Relaxed structures: Pnnm PtO2(010) on R-3m Bi4Te3(10-14)

5 cells of PtO2(010) on 1 of Bi4Te3(10-14), with [100] along [1-210]; the film is strained by −1.1% and −4.1% in the plane and +3.1% along its normal. The learned potential PET-MAD placed the film on the substrate, for up to three pairs of terminations. DFT then relaxed up to 6 Å on each side of the interface, with the rest of the substrate held and the rest of the film rigid, and the same atoms of each slab alone.

The interface (28 Bi, 100 O, 50 Pt and 21 Te atoms), relaxed in r2SCAN+rVV10:
199
Lattice="4.4539 0 0 0 15.1251 0 0 0 61.44" pbc="T T F"
Bi 2.225 0.629 6.71
Te 4.45 2.676 6.723
Bi 2.224 4.865 7.792
Te 0.003 7.001 8.041
Bi 2.225 9.457 8.752
Te 0 11.481 9.212
Bi 2.23 14.61 9.488
Bi 0.003 1.409 10.302
Te 2.227 4.144 10.643
Bi 4.452 6.239 11.196
Te 2.228 8.551 11.686
Bi 0 10.892 12.257
Te 2.227 12.925 12.889
Bi 0 0.67 13.218
Bi 2.227 2.652 13.869
Te 0 5.521 14.199
Bi 2.227 7.554 14.831
Te 0 9.879 15.357
Bi 2.227 12.204 15.884
Te 0 14.237 16.516
Bi 2.227 1.981 16.846
Bi 0 3.963 17.496
Te 2.227 6.833 17.826
Bi 0 8.866 18.458
Te 2.227 11.19 18.985
Bi 0 13.515 19.511
Te 2.227 0.423 20.143
Bi 0 3.293 20.473
Bi 2.227 5.275 21.124
Te 0 8.144 21.453
Bi 2.227 10.177 22.085
Te 0 12.502 22.612
Bi 2.227 14.827 23.139
Te 0 1.735 23.771
Bi 2.227 4.604 24.101
Bi 0 6.586 24.751
Te 2.227 9.456 25.081
Bi 0 11.489 25.713
Te 2.278 13.731 26.224
Bi 0.097 0.941 26.714
Te 2.303 2.791 27.438
Bi 3.861 7.744 27.529
Bi 1.583 5.78 28.222
Te 0.251 10.797 28.613
Bi 2.388 12.97 29.514
Te 0.149 14.884 30.216
Te 4.333 5.77 30.601
Bi 3.761 2.712 30.883
Bi 3.677 8.787 30.996
O 2.153 1.285 31.602
O 2.113 4.098 31.626
O 2.073 7.353 31.641
O 1.982 10.213 31.586
O 2.278 13.163 31.706
Pt 1.4 14.772 32.634
Pt 1.226 2.676 32.718
Pt 1.376 5.71 32.705
Pt 1.187 8.753 32.764
Pt 1.358 11.738 32.769
O 0.743 1.121 33.83
O 0.796 13.298 33.843
O 0.747 4.214 33.869
O 0.749 7.197 33.893
O 0.745 10.264 33.945
O 3.108 11.745 33.889
O 3.028 14.782 33.894
O 3.013 2.684 33.952
O 3.017 5.712 33.962
O 3.002 8.744 33.972
Pt 3.645 13.277 35.045
Pt 3.63 1.161 35.053
Pt 3.633 4.196 35.078
Pt 3.627 7.22 35.09
Pt 3.623 10.254 35.102
O 2.007 1.175 36.235
O 4.241 2.668 36.209
O 2.005 4.192 36.245
O 4.226 5.707 36.238
O 4.229 8.737 36.239
O 4.234 11.786 36.226
O 2.016 13.268 36.233
O 4.233 14.774 36.21
O 2 7.229 36.251
O 1.994 10.251 36.259
Pt 1.395 2.683 37.387
Pt 1.396 5.709 37.392
Pt 1.391 8.737 37.397
Pt 1.396 11.765 37.393
Pt 1.398 14.785 37.383
O 0.785 1.173 38.531
O 0.785 4.198 38.531
O 0.785 7.223 38.531
O 0.785 10.248 38.531
O 0.785 13.273 38.531
O 3.013 2.687 38.565
O 3.013 5.712 38.565
O 3.013 8.737 38.565
O 3.013 11.762 38.565
O 3.013 14.787 38.565
Pt 3.628 1.169 39.715
Pt 3.628 4.194 39.715
Pt 3.628 7.219 39.715
Pt 3.628 10.244 39.715
Pt 3.628 13.269 39.715
O 2.018 1.162 40.898
O 4.245 2.676 40.864
O 2.018 4.187 40.898
O 4.245 5.701 40.864
O 2.018 7.212 40.898
O 4.245 8.726 40.864
O 2.018 10.238 40.898
O 4.245 11.751 40.864
O 2.018 13.262 40.898
O 4.245 14.776 40.864
Pt 1.401 2.68 42.048
Pt 1.401 5.705 42.048
Pt 1.401 8.73 42.048
Pt 1.401 11.755 42.048
Pt 1.401 14.78 42.048
O 0.785 1.173 43.197
O 3.013 2.687 43.232
O 0.785 4.198 43.197
O 3.013 5.712 43.232
O 0.785 7.223 43.197
O 3.013 8.737 43.232
O 0.785 10.248 43.197
O 3.013 11.762 43.232
O 0.785 13.273 43.197
O 3.013 14.787 43.232
Pt 3.628 1.169 44.381
Pt 3.628 4.194 44.381
Pt 3.628 7.219 44.381
Pt 3.628 10.244 44.381
Pt 3.628 13.269 44.381
O 4.245 2.676 45.53
O 4.245 5.701 45.53
O 4.245 8.726 45.53
O 4.245 11.751 45.53
O 4.245 14.776 45.53
O 2.018 1.162 45.564
O 2.018 4.187 45.564
O 2.018 7.212 45.564
O 2.018 10.238 45.564
O 2.018 13.262 45.564
Pt 1.401 2.68 46.714
Pt 1.401 5.705 46.714
Pt 1.401 8.73 46.714
Pt 1.401 11.755 46.714
Pt 1.401 14.78 46.714
O 0.785 1.173 47.864
O 3.013 2.687 47.898
O 0.785 4.198 47.864
O 3.013 5.712 47.898
O 0.785 7.223 47.864
O 3.013 8.737 47.898
O 0.785 10.248 47.864
O 3.013 11.762 47.898
O 0.785 13.273 47.864
O 3.013 14.787 47.898
Pt 3.628 1.169 49.047
Pt 3.628 4.194 49.047
Pt 3.628 7.219 49.047
Pt 3.628 10.244 49.047
Pt 3.628 13.269 49.047
O 2.003 1.17 50.202
O 4.245 2.682 50.193
O 2.003 4.195 50.202
O 4.245 5.707 50.193
O 2.003 7.22 50.202
O 4.245 8.732 50.193
O 2.003 10.245 50.202
O 4.245 11.757 50.193
O 2.003 13.271 50.202
O 4.245 14.782 50.193
Pt 1.407 2.684 51.365
Pt 1.407 5.709 51.365
Pt 1.407 8.734 51.365
Pt 1.407 11.759 51.365
Pt 1.407 14.784 51.365
O 3.053 2.687 52.452
O 3.053 5.712 52.452
O 3.053 8.737 52.452
O 3.053 11.762 52.452
O 3.053 14.787 52.452
O 0.848 1.17 52.612
O 0.848 4.195 52.612
O 0.848 7.22 52.612
O 0.848 10.245 52.612
O 0.848 13.27 52.612
Pt 3.565 1.176 53.636
Pt 3.565 4.201 53.636
Pt 3.565 7.226 53.636
Pt 3.565 10.251 53.636
Pt 3.565 13.276 53.636
O 3.915 2.687 54.804
O 3.915 5.712 54.804
O 3.915 8.737 54.804
O 3.915 11.762 54.804
O 3.915 14.787 54.804

The strained slab of Pnnm PtO2(010) alone (100 O and 50 Pt atoms), relaxed in r2SCAN+rVV10:
150
Lattice="4.4539 0 0 0 15.1251 0 0 0 38.4" pbc="T T F"
O 1.654 1.192 7.564
O 1.654 4.217 7.566
O 1.655 7.243 7.564
O 1.655 10.267 7.565
O 1.654 13.293 7.565
Pt 1.341 2.705 8.735
Pt 1.341 5.732 8.735
Pt 1.342 8.755 8.735
Pt 1.342 11.781 8.735
Pt 1.341 14.806 8.735
O 0.828 1.193 9.926
O 3.061 2.704 9.856
O 0.829 4.218 9.924
O 3.061 5.729 9.856
O 0.828 7.243 9.926
O 3.063 8.754 9.856
O 0.829 10.268 9.925
O 3.062 11.779 9.856
O 0.829 13.293 9.925
O 3.062 14.805 9.856
Pt 3.645 1.192 11.048
Pt 3.646 4.216 11.048
Pt 3.645 7.241 11.048
Pt 3.646 10.266 11.048
Pt 3.646 13.292 11.048
O 2.022 1.191 12.241
O 4.245 2.704 12.197
O 2.024 4.217 12.241
O 4.245 5.729 12.197
O 2.023 7.242 12.242
O 4.245 8.753 12.197
O 2.024 10.267 12.242
O 4.245 11.779 12.196
O 2.023 13.291 12.241
O 4.245 14.805 12.197
Pt 1.401 2.704 13.373
Pt 1.401 5.729 13.373
Pt 1.401 8.754 13.373
Pt 1.401 11.779 13.373
Pt 1.401 14.804 13.373
O 0.79 1.191 14.514
O 3.018 2.705 14.548
O 0.79 4.216 14.514
O 3.018 5.731 14.548
O 0.79 7.241 14.514
O 3.018 8.756 14.548
O 0.79 10.266 14.514
O 3.018 11.781 14.548
O 0.79 13.291 14.514
O 3.018 14.806 14.548
Pt 3.633 1.188 15.697
Pt 3.633 4.213 15.697
Pt 3.633 7.238 15.697
Pt 3.633 10.263 15.697
Pt 3.633 13.288 15.697
O 4.25 2.695 16.846
O 4.25 5.72 16.846
O 4.25 8.745 16.846
O 4.25 11.77 16.846
O 4.25 14.795 16.846
O 2.023 1.181 16.88
O 2.023 4.206 16.88
O 2.023 7.231 16.88
O 2.023 10.256 16.88
O 2.023 13.281 16.88
Pt 1.407 2.699 18.03
Pt 1.407 5.724 18.03
Pt 1.407 8.749 18.03
Pt 1.407 11.774 18.03
Pt 1.407 14.799 18.03
O 0.79 1.191 19.18
O 3.018 2.705 19.214
O 0.79 4.216 19.18
O 3.018 5.731 19.214
O 0.79 7.241 19.18
O 3.018 8.756 19.214
O 0.79 10.266 19.18
O 3.018 11.781 19.214
O 0.79 13.291 19.18
O 3.018 14.806 19.214
Pt 3.633 1.188 20.363
Pt 3.633 4.213 20.363
Pt 3.633 7.238 20.363
Pt 3.633 10.263 20.363
Pt 3.633 13.288 20.363
O 2.023 1.181 21.546
O 4.25 2.695 21.512
O 2.023 4.206 21.546
O 4.25 5.72 21.512
O 2.023 7.231 21.546
O 4.25 8.745 21.512
O 2.023 10.256 21.546
O 4.25 11.77 21.512
O 2.023 13.281 21.546
O 4.25 14.795 21.512
Pt 1.407 2.699 22.697
Pt 1.407 5.724 22.697
Pt 1.407 8.749 22.697
Pt 1.407 11.774 22.697
Pt 1.407 14.799 22.697
O 0.79 1.191 23.846
O 0.79 4.216 23.846
O 0.79 7.241 23.846
O 0.79 10.266 23.846
O 0.79 13.291 23.846
O 3.018 2.705 23.88
O 3.018 5.731 23.88
O 3.018 8.756 23.88
O 3.018 11.781 23.88
O 3.018 14.806 23.88
Pt 3.633 1.188 25.03
Pt 3.633 4.213 25.03
Pt 3.633 7.238 25.03
Pt 3.633 10.263 25.03
Pt 3.633 13.288 25.03
O 2.008 1.189 26.184
O 4.25 2.7 26.175
O 2.008 4.214 26.184
O 4.25 5.725 26.175
O 2.008 7.239 26.184
O 4.25 8.75 26.175
O 2.008 10.264 26.184
O 4.25 11.775 26.175
O 2.008 13.289 26.184
O 4.25 14.8 26.175
Pt 1.412 2.702 27.347
Pt 1.412 5.727 27.347
Pt 1.412 8.752 27.347
Pt 1.412 11.777 27.347
Pt 1.412 14.802 27.347
O 3.058 2.705 28.434
O 3.058 5.731 28.434
O 3.058 8.756 28.434
O 3.058 11.781 28.434
O 3.058 14.806 28.434
O 0.853 1.188 28.594
O 0.853 4.213 28.594
O 0.853 7.238 28.594
O 0.853 10.263 28.594
O 0.853 13.288 28.594
Pt 3.57 1.195 29.618
Pt 3.57 4.22 29.618
Pt 3.57 7.245 29.618
Pt 3.57 10.27 29.618
Pt 3.57 13.295 29.618
O 3.921 2.705 30.786
O 3.921 5.73 30.786
O 3.921 8.755 30.786
O 3.921 11.78 30.786
O 3.921 14.805 30.786
